Relaxed surfaces of Sc2GeO5 (C2/c)

Miller indices refer to the conventional cell with roughly a = 10.9 Å, b = 10.5 Å, c = 10.7 Å, beta = 93.5°. A slab's termination, or an adsorbate's site, needn't be the most stable one. Unless it was free, the lattice is the bulk crystal's, which may come from another functional.

A (310) slab (30 Ge, 150 O and 60 Sc atoms), relaxed in r2SCAN+rVV10 with the first 94 atoms held:
240
Lattice="10.6226 0 0 -0.3243 16.6175 0 0 0 32.9988" pbc="T T F"
O 5.318 10.977 13.135
O 8.113 16.485 13.106
O 8.345 5.505 13.331
Ge 10.011 4.879 13.444
Ge 3.653 10.415 13.433
O 8.215 11.083 13.364
Sc 10.077 15.582 13.439
O 5.226 16.577 13.373
Sc 3.58 4.421 13.461
Sc 6.833 9.606 13.605
Ge 6.67 15.582 13.568
O 1.913 3.167 13.688
Sc 10.084 10.044 13.703
Sc 3.262 15.662 13.669
Sc 6.83 4.137 13.81
O 8.847 13.869 13.798
O 5.243 8.175 13.867
O 1.358 14.667 13.885
O 5.025 2.985 14.091
O 8.639 8.526 14.097
O 1.128 8.918 14.301
O 4.492 14.094 14.447
O 8.421 2.851 14.489
O -0.068 4.659 15.085
O 3.536 10.034 15.126
O 6.9 15.209 15.272
O 3.327 4.525 15.483
O 10.012 15.601 15.476
O 6.67 9.461 15.688
O 2.785 15.953 15.706
Sc 1.522 3.373 15.764
O 9.804 10.259 15.775
O 6.44 4.343 15.885
Sc 4.766 8.465 15.904
Sc 8.567 14.083 15.87
Ge 1.358 8.546 16.005
Sc 1.195 14.522 15.968
Ge 8.964 2.631 16.129
Sc 4.773 3.089 16.112
Sc 8.573 8.545 16.134
Ge 4.375 13.713 16.14
O 0.007 2.005 16.242
O 2.802 7.55 16.2
O -0.187 13.045 16.209
O 2.71 13.151 16.438
O 2.904 2.063 16.488
O 8.113 6.592 16.532
O -0.085 7.643 16.467
O 5.124 12.172 16.511
O 5.318 1.084 16.56
O 8.215 1.191 16.79
O 5.226 6.685 16.799
O 8.021 12.231 16.757
Ge 3.653 0.523 16.859
Sc 10.077 5.69 16.865
Sc 3.255 11.147 16.887
Ge 9.687 11.605 16.87
Ge 6.67 5.69 16.994
Sc 6.509 16.331 17.031
Sc 10.084 0.152 17.129
Sc 3.262 5.77 17.095
O 1.588 9.892 17.113
O 8.847 3.977 17.224
Sc 6.506 10.863 17.235
O 1.358 4.775 17.311
O 4.919 14.9 17.293
O 4.701 9.71 17.516
O 8.314 15.252 17.523
O 0.804 15.644 17.727
O 4.492 4.201 17.873
O 8.096 9.576 17.914
O 10.23 11.385 18.51
O 3.536 0.142 18.552
O 6.9 5.317 18.698
O 10.012 5.709 18.902
O 3.003 11.251 18.908
O 2.785 6.061 19.131
O 6.345 16.186 19.114
O 9.804 0.367 19.201
Sc 1.198 10.098 19.189
Sc 8.567 4.191 19.295
O 6.115 11.069 19.311
Sc 4.442 15.191 19.329
Sc 1.195 4.63 19.394
Ge 1.034 15.271 19.43
Sc 4.448 9.814 19.538
O 10.436 3.153 19.634
Ge 4.375 3.821 19.565
Ge 8.64 9.356 19.554
O 2.477 14.276 19.626
Sc 8.249 15.271 19.56
O 10.305 8.73 19.667
O 2.71 3.259 19.864
O 10.213 14.368 19.893
O -0.027 7.086 8.415
O 3.301 12.747 8.415
O 0.067 1.891 8.637
O 7.031 1.009 8.675
O 3.69 7.511 8.667
O 3.285 2.45 8.851
O 6.989 12.36 8.927
O 10.053 13.291 8.882
Sc 9.197 0.549 9.094
Sc 1.942 6.494 9.067
O 6.802 7.342 9.1
O 3.411 16.367 9.111
Sc 1.899 1.06 9.18
O 0.476 10.778 9.195
Sc 5.07 11.595 9.158
Ge 5.49 0.25 9.306
Sc 5.154 6.262 9.332
Sc 8.893 11.734 9.298
Ge 1.957 11.783 9.267
O 0.2 16.08 9.31
Ge 9.695 5.858 9.406
O 8.711 4.376 9.469
O 5.65 4.144 9.598
O 3.318 5.172 9.617
O 8.55 9.689 9.563
O 3.196 10.618 9.696
O 5.53 15.194 9.662
O 0.603 5.025 9.83
O 5.632 9.764 9.829
Sc 10.436 8.782 9.93
Sc 3.566 14.31 9.928
O 8.394 15.306 9.906
Ge 3.963 3.581 9.951
Ge 10.071 14.632 9.968
Sc 7.096 2.803 10.135
Ge 7.089 8.761 10.057
Sc 10.443 3.192 10.185
Sc 3.685 8.803 10.24
O 1.788 13.127 10.384
Sc 6.896 13.895 10.371
O 9.172 7.099 10.506
O 1.705 7.921 10.451
O 5.456 1.472 10.561
O 8.9 1.781 10.614
O 4.988 12.866 10.646
O 1.431 2.04 10.91
O 4.865 7.272 11.07
O 8.469 12.64 11.079
O 3.856 3.327 11.692
O -0.108 14.532 11.673
O 7.271 8.553 11.814
O 10.37 8.927 11.99
O 3.345 14.468 11.999
O 7.008 2.782 12.213
O 10.085 3.538 12.311
O 3.157 9.168 12.314
Sc 1.513 13.278 12.381
Sc 5.042 1.747 12.514
Sc 8.884 7.367 12.474
O 6.453 14.219 12.455
Ge 1.659 1.802 12.627
Sc 1.515 7.816 12.554
Sc 8.877 1.839 12.708
Ge 8.992 12.513 12.732
Sc 4.76 12.999 12.68
O 3.107 0.818 12.814
O 0.138 6.348 12.844
Ge 4.681 6.97 12.764
O 0.028 11.888 12.861
O 3.015 6.414 13.028
O 0.204 0.934 13.097
O 2.912 11.96 13.062
O 5.44 5.444 13.151
O 2.588 8.792 19.848
O 5.116 2.275 19.937
O 7.824 13.302 19.901
O 5.013 7.821 19.971
O 8 2.348 20.137
Ge 3.347 7.266 20.235
O 7.89 7.887 20.155
O 4.921 13.418 20.185
Sc 3.268 1.237 20.319
Ge 9.659 1.723 20.266
Sc 9.774 12.396 20.291
Sc 6.513 6.42 20.445
Ge 6.369 12.434 20.372
O 1.575 0.017 20.544
Sc 9.766 6.868 20.525
Sc 2.986 12.488 20.485
Sc 6.515 0.957 20.618
O 4.871 5.067 20.685
O 8.565 10.697 20.687
O 1.02 11.453 20.786
O 8.281 5.309 21.008
O 4.359 16.385 21
O 0.757 5.682 21.185
O 4.172 10.908 21.307
O 7.812 16.321 21.326
O 10.181 1.595 21.92
O 3.163 6.964 21.929
O 6.597 12.196 22.089
O 3.04 1.369 22.353
O 9.751 12.455 22.385
O 2.572 12.763 22.438
O 6.323 6.314 22.548
O 9.479 7.137 22.493
Sc 1.132 0.341 22.627
O 6.24 1.108 22.615
Sc 4.343 5.433 22.759
Sc 8.208 11.044 22.814
Ge 0.939 5.474 22.941
Sc 0.932 11.432 22.863
Ge 4.065 10.655 23.048
Ge 8.256 16.221 23.031
Sc 8.214 5.454 23.069
O 9.932 15.547 23.092
Sc 4.138 16.543 23.071
O 2.396 4.471 23.17
O 7.425 9.21 23.169
O 4.832 3.617 23.302
O 2.173 15.659 23.337
O 10.101 4.547 23.436
O 4.71 9.064 23.382
O 2.378 10.092 23.401
O 9.94 9.859 23.53
Ge 8.956 8.378 23.593
Ge 6.071 2.453 23.731
Sc 9.757 2.502 23.701
Sc 2.874 7.974 23.667
Ge 2.538 13.985 23.692
O 7.504 14.773 23.689
Sc 2.958 2.641 23.84
O 7.552 3.458 23.804
Sc 6.129 13.176 23.819
O 1.226 6.894 23.899
Sc 6.086 7.741 23.932
Sc 9.454 13.687 23.905
O 4.293 14.486 23.888
O 8.597 0.944 24.117
O 1.039 1.875 24.072
O 4.743 11.786 24.147
O 4.338 6.724 24.332
O 0.997 13.226 24.324
O 7.961 12.345 24.361
O 4.727 1.488 24.584
O 8.055 7.15 24.584

A (20-1) slab (30 Ge, 150 O and 60 Sc atoms), relaxed in r2SCAN+rVV10 with the first 94 atoms held:
240
Lattice="10.4684 0 0 5.2342 11.6458 0 0 0 39.7257" pbc="T T F"
O 8.048 5.955 14.934
O 13.674 9.785 14.983
O 4.747 4.763 15.079
O 9.961 8.063 15.344
Sc 1.936 0.656 15.438
Sc 11.937 8.593 15.362
Sc 6.788 4.389 15.539
Ge 4.119 3.336 15.943
O 5.696 10.96 15.857
O 8.351 3.053 16.104
Ge 8.957 6.853 16.143
O 12.948 6.853 16.143
O 8.351 10.653 16.182
Ge 14.587 10.37 16.342
O 5.696 2.745 16.429
Sc 6.788 9.317 16.747
Sc 7.17 1.404 16.848
Sc 11.937 5.113 16.924
O 9.961 5.643 16.942
O 4.747 8.943 17.207
O 3.205 3.921 17.302
O 2.421 1.258 17.414
O 8.048 7.751 17.351
O 12.328 9.115 17.37
O 13.843 11.54 17.396
O 7.263 5.088 17.463
O 5.721 0.066 17.559
O 10.975 3.366 17.824
Sc 9 3.896 17.842
Sc 13.766 7.605 17.918
Sc 8.915 11.338 18.019
O 4.773 6.264 18.337
Ge 11.584 10.285 18.423
Ge 1.511 2.156 18.623
O 7.989 2.156 18.623
O 7.351 10.002 18.584
O 12.585 5.957 18.662
Ge 6.35 5.673 18.822
O 10.007 9.694 18.909
Sc 3.681 4.62 19.227
Sc 8.532 8.353 19.328
Sc 9 0.416 19.404
O 0.507 0.946 19.422
O 5.721 4.246 19.687
O 2.421 3.054 19.831
O 12.498 10.87 19.782
O 3.205 0.391 19.943
O 8.608 4.418 19.85
O 7.094 6.844 19.876
O 13.282 8.207 19.894
O 9.982 7.015 20.039
O 4.727 10.316 20.304
Sc 6.703 10.845 20.322
Sc 7.17 2.908 20.398
Sc 12.022 6.641 20.499
O 5.696 1.567 20.817
Ge 9.353 5.588 20.904
O 8.351 1.26 21.142
O 3.117 5.305 21.064
O 7.714 9.105 21.103
Ge 14.191 9.105 21.103
Ge 4.119 0.977 21.302
O 10.93 4.998 21.389
Sc 12.022 11.569 21.707
Sc 1.936 3.656 21.808
Sc 6.703 7.365 21.884
O 4.727 7.895 21.902
O 9.982 11.195 22.167
O 8.439 6.174 22.262
O 13.282 10.003 22.311
O 7.094 11.367 22.33
O 3.374 2.147 22.356
O 7.655 3.51 22.374
O 12.498 7.34 22.423
O 10.955 2.319 22.519
O 5.741 5.619 22.784
Sc 3.766 6.149 22.802
Sc 8.532 9.857 22.878
Sc 8.915 1.945 22.979
O 10.007 8.516 23.297
Ge 1.116 0.892 23.384
O 7.351 0.608 23.544
O 2.755 4.409 23.583
Ge 6.745 4.409 23.583
O 7.351 8.209 23.622
Ge 11.584 7.926 23.782
O 10.007 0.301 23.869
Sc 8.915 6.873 24.187
Sc 13.766 10.605 24.288
Sc 3.766 2.668 24.364
O 5.741 3.198 24.382
O 10.955 6.498 24.647
O 2.029 1.477 24.742
O 7.655 5.307 24.791
O 2.265 4.685 7.523
O 10.809 6.991 7.478
O 7.62 0.708 7.591
O 7.888 8.518 7.553
O 5.576 10.359 7.84
Sc 8.937 6.933 8.143
Sc 14.192 10.906 8.106
O 4.849 1.811 8.248
Sc 3.244 3.12 8.192
Ge 11.647 5.757 8.373
O 7.564 5.475 8.643
Ge 6.741 9.3 8.583
O 2.231 1.55 8.736
Ge 6.446 1.2 8.757
O 13.336 9.278 8.763
O 10.214 5.021 9.09
Sc 3.678 0.218 9.331
O 5.809 8.04 9.448
Sc 8.611 3.952 9.5
Sc 3.787 7.648 9.559
O 10.997 11.432 9.641
O 12.563 6.471 9.736
O 7.641 10.305 9.78
O 7.109 2.407 9.866
O 13.92 11.475 10.042
O 10.004 2.437 10.1
O 2.889 3.692 10.076
O 8.523 7.516 10.067
Sc 6.774 6.331 10.3
O 4.786 5.785 10.355
Sc 12.391 10.051 10.467
Sc 1.56 2.143 10.581
O 10.962 8.715 10.946
Ge 9.404 1.059 11.028
O 3.18 0.807 11.133
Ge 3.816 4.623 11.237
O 7.776 4.595 11.209
O 13.627 8.393 11.253
Ge 9.397 8.1 11.434
O 0.521 0.515 11.539
Sc 12.057 7.041 11.742
Sc 7.2 10.776 11.845
Sc 6.743 2.84 11.931
O 4.782 3.399 12.044
O 8.451 1.656 12.348
O 10.032 6.68 12.295
O 2.851 5.515 12.39
O 7.123 6.859 12.384
O 8.625 9.298 12.428
O 2.053 2.83 12.516
O 12.883 10.633 12.463
O 5.744 9.456 12.575
O 5.757 1.102 12.847
Sc 3.788 1.645 12.904
Sc 8.548 5.358 12.976
Sc 14.166 9.092 13.08
O 10.017 3.997 13.373
Ge 6.37 8.023 13.438
O 12.594 7.749 13.615
O 7.998 11.552 13.648
O 7.36 3.697 13.698
Ge 11.983 11.54 13.667
Ge 11.593 3.413 13.866
O 4.791 7.444 13.945
Sc 8.916 2.369 14.273
Sc 3.303 6.115 14.374
Sc 8.997 9.815 14.445
O 10.973 10.342 14.477
O 10.96 1.995 14.741
O 7.265 8.62 14.812
O 7.657 0.799 14.874
O 3.382 2.156 14.899
O 12.337 4.592 14.913
O 3.366 6.67 24.812
O 12.321 9.106 24.827
O 8.437 2.642 24.914
O 8.046 10.462 24.852
O 4.743 9.267 24.985
O 4.73 0.919 25.249
Sc 6.706 1.447 25.28
Sc 12.399 5.146 25.351
Sc 6.786 8.892 25.453
O 10.912 3.818 25.78
Ge 4.109 7.848 25.859
O 8.343 7.565 26.028
O 3.108 3.513 26.111
Ge 8.953 11.367 26.059
O 12.939 11.355 26.078
Ge 9.333 3.239 26.288
O 5.686 7.265 26.352
Sc 1.537 2.169 26.646
Sc 7.155 5.903 26.75
Sc 11.915 9.616 26.821
O 9.945 10.16 26.878
O 9.959 1.805 27.151
O 13.65 8.431 27.21
O 2.82 0.628 27.263
O 7.078 1.964 27.298
O 8.58 4.402 27.341
O 12.852 5.746 27.336
O 5.671 4.582 27.431
O 7.251 9.605 27.377
O 10.921 7.862 27.682
Sc 8.96 8.421 27.794
Sc 8.503 0.486 27.881
Sc 3.646 4.22 27.984
O 15.182 10.747 28.186
Ge 6.305 3.162 28.292
O 2.075 2.869 28.472
Ge 11.887 6.638 28.488
O 7.927 6.666 28.517
O 12.523 10.454 28.592
Ge 6.298 10.203 28.698
O 4.741 2.546 28.779
Sc 14.143 9.118 29.145
Sc 3.312 1.211 29.259
Sc 8.928 4.931 29.426
O 10.917 5.476 29.37
O 12.814 7.57 29.649
O 5.698 8.825 29.626
O 7.18 3.745 29.659
O 7.016 11.432 29.684
O 8.062 0.956 29.946
O 8.593 8.855 29.859
O 3.139 4.79 29.989
O 9.94 11.475 30.085
Sc 11.915 3.613 30.167
Sc 7.092 7.309 30.226
O 9.894 3.222 30.278
Sc 12.024 11.044 30.395
O 5.489 6.24 30.635
O 2.366 1.983 30.962
O 13.471 9.712 30.989
Ge 9.257 10.061 30.969
Ge 8.962 1.962 31.143
O 8.138 5.787 31.083
Ge 4.056 5.504 31.352
Sc 12.459 8.142 31.534
O 10.854 9.451 31.478
Sc 1.511 0.356 31.619
Sc 6.766 4.328 31.583
O 10.127 0.902 31.886
O 8.083 10.553 32.135
O 7.814 2.744 32.173
O 4.894 4.27 32.248
O 2.969 6.576 32.202
